Relaxed crystal structures

NbSeBr (R3m), relaxed in r2SCAN+rVV10:
{"group": "R3m", "cell": {"a": 7.272, "c": 18.61}, "sites": [["Nb", "3a", 0, 0, 0.106], ["Nb", "9b", 0.1297, 0.8703, 0.9611], ["Se", "3a", 0, 0, 0.8575], ["Se", "9b", 0.8234, 0.1766, 0.046], ["Br", "3a", 0, 0, 0.3643], ["Br", "9b", 0.4965, 0.5035, 0.8756]]}

NbSBr (F-43m), no spin, relaxed in r2SCAN+rVV10:
{"group": "F-43m", "cell": {"a": 10.206}, "sites": [["Nb", "16e", 0.6014, 0.6014, 0.6014], ["S", "16e", 0.3693, 0.3693, 0.3693], ["Br", "16e", 0.8734, 0.8734, 0.8734]]}

NbI2Br2 (C2/m), relaxed in r2SCAN+rVV10:
{"group": "C2/m", "cell": {"a": 12.782, "b": 7.355, "c": 9.244, "beta": 131.55}, "sites": [["Nb", "4g", 0, 0.2166, 0], ["Br", "4i", 0.2093, 0, 0.1621], ["Br", "4i", 0.3192, 0, 0.8599], ["I", "8j", 0.0388, 0.2482, 0.3232]]}

NbI2Br2 (Cm), relaxed in r2SCAN+rVV10:
{"group": "Cm", "cell": {"a": 13.004, "b": 7.424, "c": 9.079, "beta": 131.12}, "sites": [["Nb", "4b", 0, 0.2201, 0], ["I", "2a", 0.224, 0, 0.1788], ["I", "2a", 0.7772, 0, 0.83], ["Br", "2a", 0.3237, 0, 0.8594], ["Br", "2a", 0.6764, 0, 0.141], ["I", "4b", 0.0406, 0.2469, 0.3319], ["Br", "4b", 0.9637, 0.2417, 0.6956]]}

NbIBr3 (Cm), relaxed in r2SCAN+rVV10:
{"group": "Cm", "cell": {"a": 12.59, "b": 7.256, "c": 8.96, "beta": 131.25}, "sites": [["Nb", "4b", 0, 0.2163, 0], ["Br", "2a", 0.2131, 0, 0.1689], ["Br", "2a", 0.7873, 0, 0.8365], ["Br", "2a", 0.3157, 0, 0.8556], ["Br", "2a", 0.6843, 0, 0.1446], ["I", "4b", 0.0398, 0.2494, 0.3329], ["Br", "4b", 0.9646, 0.243, 0.6943]]}

Nb2I3Br5 (Cm), relaxed in r2SCAN+rVV10:
{"group": "Cm", "cell": {"a": 12.706, "b": 7.367, "c": 9.041, "beta": 131.15}, "sites": [["Nb", "4b", 0, 0.2123, 0], ["Br", "2a", 0.2136, 0, 0.1727], ["Br", "2a", 0.79, 0, 0.8366], ["I", "2a", 0.2963, 0, 0.838], ["Br", "2a", 0.6789, 0, 0.1398], ["I", "4b", 0.0374, 0.2498, 0.328], ["Br", "4b", 0.968, 0.2409, 0.6993]]}

NbIBr3 (P-1), relaxed in r2SCAN+rVV10:
{"group": "P-1", "cell": {"a": 7.19, "b": 7.236, "c": 8.931, "alpha": 87.68, "beta": 123.82, "gamma": 61.39}, "sites": [["Nb", "2i", -0.0006, 0.2163, 0.0014], ["Br", "2i", 0.4243, 0.7921, 0.1654], ["Br", "2i", 0.6335, 0.684, 0.8569], ["I", "2i", 0.0695, 0.1986, 0.3323], ["Br", "2i", 0.9174, 0.3008, 0.6908]]}

NbIBr3 (C2), relaxed in r2SCAN+rVV10:
{"group": "C2", "cell": {"a": 12.62, "b": 7.236, "c": 9.111, "beta": 131.91}, "sites": [["Nb", "2a", 0, 0.2163, 0], ["Nb", "2a", 0, 0.784, 0], ["Br", "4c", 0.2148, 1.0019, 0.1669], ["Br", "4c", 0.3137, 0.002, 0.8548], ["I", "4c", 0.043, 0.251, 0.3302], ["Br", "4c", 0.0358, 0.757, 0.3013]]}

NbSeBr (Imm2), relaxed in r2SCAN+rVV10:
{"group": "Imm2", "cell": {"a": 7.234, "b": 7.595, "c": 10.35}, "sites": [["Nb", "4c", 0.1913, 0, 0.099], ["Nb", "4d", 0, 0.2189, 0.9048], ["Se", "4c", 0.2526, 0, 0.8578], ["Se", "4d", 0, 0.2756, 0.1414], ["Br", "4c", 0.2531, 0, 0.3744], ["Br", "4d", 0, 0.2701, 0.6291]]}

NbI3Br2 (P-1), relaxed in r2SCAN+rVV10:
{"group": "P-1", "cell": {"a": 7.453, "b": 7.03, "c": 10.445, "alpha": 65.97, "beta": 60.02, "gamma": 86.39}, "sites": [["Nb", "2i", -0.0037, 0.8876, 0.2225], ["Br", "2i", 0.2218, 0.1813, 0.9089], ["Br", "2i", 0.7368, 0.6032, 0.4828], ["I", "2i", 0.7562, 0.1837, 0.282], ["I", "2i", 0.2397, 0.6134, 0.1224], ["I", "2i", 0.2469, 0.9997, 0.2986]]}

NbSBr (Imm2), relaxed in r2SCAN+rVV10:
{"group": "Imm2", "cell": {"a": 7.13, "b": 7.439, "c": 10.115}, "sites": [["Nb", "4c", 0.1915, 0, 0.099], ["Nb", "4d", 0, 0.2162, 0.9047], ["S", "4c", 0.2423, 0, 0.8627], ["S", "4d", 0, 0.2661, 0.1364], ["Br", "4c", 0.2495, 0, 0.377], ["Br", "4d", 0, 0.2647, 0.626]]}

NbSeBr (P21/m), relaxed in r2SCAN+rVV10:
{"group": "P2_1/m", "cell": {"a": 6.248, "b": 3.522, "c": 6.437, "beta": 90.77}, "sites": [["Nb", "2e", 0.1837, 0.25, 0.9883], ["Se", "2e", 0.9101, 0.25, 0.2831], ["Br", "2e", 0.4178, 0.75, 0.2238]]}

NbSeBr (P-4m2), relaxed in r2SCAN+rVV10:
{"group": "P-4m2", "cell": {"a": 7.414, "c": 10.382}, "sites": [["Nb", "4k", 0.1903, 0.5, 0.3505], ["Nb", "4j", 0.2802, 0, 0.8439], ["Se", "4k", 0.2519, 0.5, 0.1097], ["Se", "4j", 0.2214, 0, 0.6089], ["Br", "4k", 0.2633, 0.5, 0.6215], ["Br", "4j", 0.2417, 0, 0.1219]]}
